Ba4SiGe3 (Pmm2)

This crystal was modelled from Sr4SiGe3 (Pmm2; itself a constructed crystal) by replacing Sr by Ba.

Method
Structure relaxed by r2SCAN in our DFT code. Relaxed separately: the hybrid HSE06 (our DFT code) and PBEsol (our DFT code).

Computing times, on virtual CPUs of a shared Intel Xeon server
Method | k-points | One run
r2SCAN (our DFT code) | 9×8×4 | 4 min on 2 CPUs
PBEsol (our DFT code) | 9×8×4 | 4.2 min on 1 CPU
r2SCAN+D3(BJ)-ATM (our DFT code) | 9×8×4 | 6.4 min on 1 CPU
MS-B86bl (VASP) | 9×8×4 | not given
HSE06 (our DFT code) | 7×7×3 | 3.3 min on 6 CPUs
HSE12s+SOC (our DFT code) | 7×7×3 | 12 min on 16 CPUs
One run is the wall time to compute the 8-atom cell from scratch, at fixed geometry with those k-points, plus any analysis of its bands, orbitals and charges, which differs between methods.

HSE06 tends to make a metal's bands too wide and its moments too large, so a GGA is often nearer to measurement. The density of states is a broadened average over interpolated bands, and can be 20% or more from the value at the Fermi level itself.

Structure
{"space_group": "Pmm2 (No. 25)", "abc_angstrom": [4.277, 5.084, 12.042], "angles": [90, 90, 90], "sites": [["Si", "1d", 0.5, 0.5, 0.9236], ["Ge", "1a", 0, 0, 0.2992], ["Ge", "1b", 0, 0.5, 0.802], ["Ge", "1c", 0.5, 0, 0.4273], ["Ba", "1a", 0, 0, 0.0002], ["Ba", "1b", 0, 0.5, 0.5003], ["Ba", "1c", 0.5, 0, 0.7271], ["Ba", "1d", 0.5, 0.5, 0.2248]]}

Stability
At 0 K, r2SCAN finds no imaginary vibration at the zone centre.

Properties
Property | Method and value
Formation energy (eV/atom) | r2SCAN gives −0.669, HSE06 gives −0.609, PBEsol gives −0.615
Volume per atom (Å³) | r2SCAN gives 32.72, HSE06 gives 32.74, PBEsol gives 31.17
Bulk modulus (GPa) | PBEsol gives 34
Density of states within 0.4 eV of E_F (states/eV per atom) | r2SCAN gives 0.37, HSE06 gives 0.34, PBEsol gives 0.44
Shear modulus (GPa) | PBEsol gives 19
Debye temperature from elasticity (K) | PBEsol gives 200

It has no band gap in r2SCAN, and the states at the Fermi level are mainly Ba d and Ge p. It has none in HSE06 or HSE12s+SOC either.